Relaxed structures: Fm-3m NbN(100) on Fm-3m SrO(100)

5 cells of NbN(100) on 4 of SrO(100), with [031] along [011]; the film is strained by +4.6% and +4.6% in the plane and −1.5% along its normal. The learned potential PET-MAD placed the film on the substrate, for up to three pairs of terminations. DFT then relaxed up to 6 Å on each side of the interface, with the rest of the substrate held and the rest of the film rigid, and the same atoms of each slab alone.

The interface (30 N, 30 Nb, 28 O and 28 Sr atoms), relaxed in r2SCAN+rVV10:
116
Lattice="7.2816 0 0 0 7.2816 0 0 0 43.2" pbc="T T F"
Sr 0 0 7.258
Sr 3.64 0 7.258
O 1.819 1.816 7.329
O 5.46 1.816 7.329
Sr 0 3.641 7.258
Sr 3.64 3.641 7.258
O 1.819 5.457 7.329
O 5.46 5.457 7.329
O 3.639 0.001 9.809
O 7.28 0.001 9.809
Sr 1.821 1.822 9.808
Sr 5.462 1.822 9.808
O 3.639 3.642 9.809
O 7.28 3.642 9.809
Sr 1.821 5.463 9.808
Sr 5.462 5.463 9.808
Sr 0 0 12.389
Sr 3.641 0 12.389
O 1.82 1.82 12.389
O 5.461 1.82 12.389
Sr 0 3.641 12.389
Sr 3.641 3.641 12.389
O 1.82 5.461 12.389
O 5.461 5.461 12.389
O 0 0 14.964
O 3.641 0 14.964
Sr 1.82 1.82 14.964
Sr 5.461 1.82 14.964
O 0 3.641 14.964
O 3.641 3.641 14.964
Sr 1.82 5.461 14.964
Sr 5.461 5.461 14.964
Sr 0 0 17.538
Sr 3.641 0 17.538
O 1.82 1.82 17.538
O 5.461 1.82 17.538
Sr 0 3.641 17.538
Sr 3.641 3.641 17.538
O 1.82 5.461 17.538
O 5.461 5.461 17.538
O 3.637 3.643 20.02
Sr 1.834 1.824 20.114
Sr 5.454 1.833 20.111
O 0.003 3.639 20.106
Sr 1.823 5.449 20.11
Sr 5.449 5.458 20.107
O 3.638 7.279 20.105
O 0.001 0.003 20.155
Sr 3.64 3.65 22.509
Sr 7.272 0.002 22.572
O 5.376 5.464 22.642
O 1.932 1.813 22.672
O 5.455 1.919 22.672
O 1.811 5.362 22.693
Sr 7.274 3.652 22.754
Sr 3.641 7.266 22.76
N 5.194 0.184 24.94
N 0.204 2.097 24.915
Nb 5.472 2.24 25.027
N 3.649 3.641 24.992
N 7.061 5.184 25.007
N 2.065 7.07 24.964
Nb 2.253 1.819 25.063
Nb 1.792 5.008 25.08
Nb 4.999 5.463 25.124
Nb 7.275 0.017 25.463
Nb 4.852 0.655 27.147
N 5.652 2.844 27.143
N 2.798 1.607 27.158
Nb 0.577 2.37 27.208
Nb 3.591 3.723 27.184
N 1.53 4.481 27.228
Nb 6.668 4.823 27.249
N 4.516 5.753 27.187
Nb 2.42 6.678 27.199
N 0.029 7.265 27.357
N 5.047 0.646 29.318
Nb 3.002 1.338 29.316
Nb 4.228 5.666 29.331
N 2.081 6.611 29.327
Nb 7.2 0.346 29.398
N 0.963 2.322 29.359
Nb 5.998 2.8 29.356
N 3.795 3.456 29.354
Nb 1.797 4.463 29.374
N 6.538 5.066 29.384
N 7.266 0.049 31.492
Nb 5.081 0.777 31.492
N 2.897 1.505 31.492
Nb 0.712 2.233 31.492
N 5.809 2.962 31.492
Nb 3.625 3.69 31.492
N 1.44 4.418 31.492
Nb 6.537 5.146 31.492
N 4.353 5.874 31.492
Nb 2.169 6.602 31.492
N 5.092 0.793 33.632
N 0.723 2.25 33.632
N 3.635 3.706 33.632
N 6.548 5.162 33.632
N 2.179 6.619 33.632
Nb 7.28 0.062 33.762
Nb 2.911 1.519 33.762
Nb 5.824 2.975 33.762
Nb 1.455 4.431 33.762
Nb 4.367 5.888 33.762
Nb 5.088 0.786 35.673
Nb 0.719 2.242 35.673
Nb 3.631 3.699 35.673
Nb 6.544 5.155 35.673
Nb 2.175 6.611 35.673
N 7.276 0.061 35.925
N 2.907 1.517 35.925
N 5.819 2.973 35.925
N 1.451 4.43 35.925
N 4.363 5.886 35.925

The strained slab of Fm-3m NbN(100) alone (30 N and 30 Nb atoms), relaxed in r2SCAN+rVV10:
60
Lattice="7.2816 0 0 0 7.2816 0 0 0 25.6" pbc="T T F"
N 0.684 2.197 7.238
N 6.521 5.1 7.23
N 5.07 0.649 7.267
N 3.695 3.675 7.333
N 2.154 6.543 7.377
Nb 5.778 2.69 7.542
Nb 1.254 4.515 7.524
Nb 4.58 5.866 7.518
Nb 2.779 1.647 7.553
Nb 0.01 7.262 7.568
Nb 4.996 0.895 9.498
Nb 0.846 2.325 9.49
Nb 3.704 3.461 9.526
Nb 6.689 5.231 9.485
N 4.419 5.87 9.508
N 7.212 0.205 9.62
N 2.85 1.332 9.617
N 5.959 3.024 9.576
N 1.589 4.35 9.6
Nb 1.966 6.495 9.57
N 5.24 0.663 11.672
Nb 5.573 2.832 11.746
N 3.543 3.831 11.699
N 6.534 4.973 11.654
N 2.364 6.689 11.715
Nb 0.114 7.113 11.741
Nb 3.117 1.601 11.784
N 0.782 2.215 11.769
Nb 1.375 4.647 11.796
Nb 4.582 5.883 11.801
N 7.24 0.037 13.873
Nb 5.055 0.766 13.873
N 2.871 1.494 13.873
Nb 0.686 2.222 13.873
N 5.784 2.95 13.873
Nb 3.599 3.678 13.873
N 1.415 4.406 13.873
Nb 6.512 5.135 13.873
N 4.327 5.863 13.873
Nb 2.143 6.591 13.873
N 5.066 0.782 16.013
N 0.697 2.238 16.013
N 3.61 3.694 16.013
N 6.522 5.151 16.013
N 2.153 6.607 16.013
Nb 7.254 0.051 16.143
Nb 2.885 1.507 16.143
Nb 5.798 2.963 16.143
Nb 1.429 4.42 16.143
Nb 4.341 5.876 16.143
Nb 5.062 0.775 18.054
Nb 0.693 2.231 18.054
Nb 3.606 3.687 18.054
Nb 6.518 5.144 18.054
Nb 2.149 6.6 18.054
N 7.25 0.049 18.307
N 2.881 1.506 18.307
N 5.794 2.962 18.307
N 1.425 4.418 18.307
N 4.337 5.875 18.307
